Relaxed structures from a DFT study of N on O's site in amorphous Ga2O3

They can include metastable forms and reference structures, such as a clean host or a free molecule. Learned potentials proposed many of the starting structures, and made any amorphous part.

A periodic cell (Ga72NO107, charge -1), relaxed in HSE06:
180
Lattice="12.9577 0 0 0 12.9577 0 0 0 12.9577" pbc="T T T"
O 3.512 0.457 0.041
Ga 9.067 2.05 0.057
O 11.744 12.342 0.185
O 1.588 5.31 0.323
O 8.049 7.135 0.29
O 10.422 8.933 0.294
Ga 8.106 11.841 0.379
O 10.548 3.082 0.623
O 4.951 10.937 0.609
Ga 0.561 12.017 0.639
Ga 3.951 2.085 0.723
O 0.145 7.768 0.667
O 2.919 8.154 0.654
O 9.202 0.474 0.844
O 2.337 2.945 0.763
O 8.021 3.388 0.802
Ga 6.238 3.783 0.901
Ga 9.52 4.664 0.918
O 5.779 8.292 0.898
O 11.403 5.538 0.987
Ga 1.429 8.751 1.529
O 1.046 10.472 1.55
O 6.206 5.461 1.669
O 9.293 11.067 1.664
Ga 4.311 8.383 1.911
O 6.964 12.256 1.853
Ga 10.629 12.492 1.868
O 5.316 2.438 1.987
Ga 1.66 4.329 1.966
Ga 12.375 6.689 2.018
Ga 8.136 6.981 2.113
Ga 10.397 9.586 2.111
Ga 11.47 2.959 2.16
O 0.894 12.818 2.257
Ga 5.444 11.327 2.373
O 11.579 1.14 2.491
O 0.305 3.128 2.506
O 9.126 5.431 2.506
O 11.628 10.971 2.576
O 9.089 8.433 2.794
O 0.857 5.939 2.863
O 11.74 8.159 2.938
O 4.138 6.954 3.034
O 4.44 9.854 3.031
O 4.653 12.846 3.144
Ga 0.593 1.395 3.199
Ga 0.421 11.181 3.249
O 2.958 4.505 3.257
O 1.984 8.457 3.312
Ga 8.098 12.273 3.321
Ga 5.683 5.999 3.364
Ga 5.722 1.435 3.47
O 10.541 3.246 3.713
Ga 2.416 6.515 3.749
O 7.172 7.032 3.672
O 9.816 12.747 3.66
O 7.405 0.944 4.045
O 2.335 1.558 3.96
O 7.048 10.955 4.063
O 2.162 11.369 4.06
Ga 3.003 9.735 4.228
Ga 10.848 1.197 4.316
Ga 9.43 4.632 4.312
Ga 3.171 12.884 4.256
Ga 3.348 3.121 4.44
Ga 8.841 7.855 4.57
O 7.874 3.704 4.669
Ga 11.837 8.694 4.673
O 12.659 0.767 4.76
O 12.947 10.162 4.815
O 5.263 5.11 4.877
N 5.01 2.338 4.969
O 9.846 6.335 5.004
O 10.124 9.283 5.107
Ga 8.208 1.99 5.361
O 2.624 6.755 5.542
Ga 7.384 10.394 5.71
Ga 6.298 3.835 5.843
O 9.916 1.602 5.859
O 7.769 8.506 5.897
O 3.616 9.686 5.935
O 3.966 12.693 5.904
O 2.736 3.958 5.95
Ga 3.922 5.537 6.144
O 11.984 7.682 6.171
Ga 5.404 1.09 6.432
O 12.692 2.92 6.38
Ga 0.347 1.099 6.508
O 10.18 4.327 6.49
Ga 11.018 6.043 6.582
Ga 0.45 10.553 6.576
O 6.981 2.182 6.716
Ga 4.679 11.158 6.707
O 8.729 11.167 6.725
Ga 10.133 9.931 6.822
O 6.34 12.453 6.841
O 4.782 7.137 6.859
Ga 6.308 8.086 6.925
O 6.017 9.93 6.855
O 1.131 12.202 6.853
O 7.236 4.946 7.141
Ga 3.171 8.216 7.116
O 1.334 9.014 7.066
Ga 10.97 2.64 7.22
O 12.785 5.627 7.167
O 1.995 1.57 7.31
O 11.648 10.884 7.31
O 4.77 4.259 7.354
Ga 0.465 7.362 7.418
Ga 3.246 3.02 7.518
O 11.852 0.889 7.673
Ga 0.46 4.013 7.689
O 4.447 1.573 8.008
Ga 8.937 4.694 7.984
Ga 7.795 12.274 7.991
Ga 2.501 12.862 7.973
O 2.204 6.927 8.207
O 10.15 6.209 8.295
O 9.812 8.943 8.316
O 3.81 11.562 8.282
Ga 11.242 12.341 8.417
O 9.535 2.894 8.466
O 2.11 4.15 8.526
Ga 6.103 4.668 8.661
O 6.93 7.937 8.676
O 9.476 12.932 8.8
O 12.213 3.323 8.92
O 4.169 8.762 8.853
O 12.554 7.922 9.019
Ga 8.243 9.116 9.279
O 7.587 10.852 9.341
O 7.069 0.552 9.437
O 7.843 4.911 9.518
Ga 2.738 5.679 9.513
Ga 10.713 7.567 9.461
Ga 5.431 1.505 9.607
O 4.796 5.874 9.61
Ga 5.378 7.649 9.695
Ga 3.702 10.34 9.652
O 1.732 12.728 9.656
Ga 9.408 1.644 9.754
O 1.886 9.979 9.807
O 5.597 3.327 9.92
O 11.927 11.799 10.087
Ga 0.976 8.384 10.18
Ga 12.529 2.542 10.5
Ga 0.733 11.276 10.495
O 9.217 8.322 10.642
O 4.279 0.534 10.663
Ga 7.614 12.152 10.655
O 11.052 1.388 10.795
O 2.038 7.019 10.857
O 2.946 4.453 10.971
O 4.736 10.683 11.113
Ga 2.429 0.601 11.227
O 1.264 2.069 11.224
O 8.564 2.44 11.242
Ga 8.143 4.322 11.183
O 11.525 6.984 11.234
Ga 4.824 4.481 11.328
O 5.999 8.062 11.35
O 0.022 9.508 11.375
Ga 10.973 12.582 11.505
O 12.715 4.049 11.632
O 9.221 12.08 11.558
O 6.642 5.016 11.993
O 9.644 5.018 12.026
O 1.402 12.112 12.018
Ga 1.642 3.749 12.114
Ga 11.505 5.337 12.065
O 6.687 12.608 12.143
Ga 4.835 12.308 12.197
Ga 11.924 8.427 12.353
Ga 8.771 8.632 12.404
Ga 5.767 9.627 12.445
O 4.42 6.022 12.475
O 7.612 10.076 12.5
O 5.02 3.131 12.605
Ga 2.701 6.593 12.558
Ga 6.147 6.707 12.818
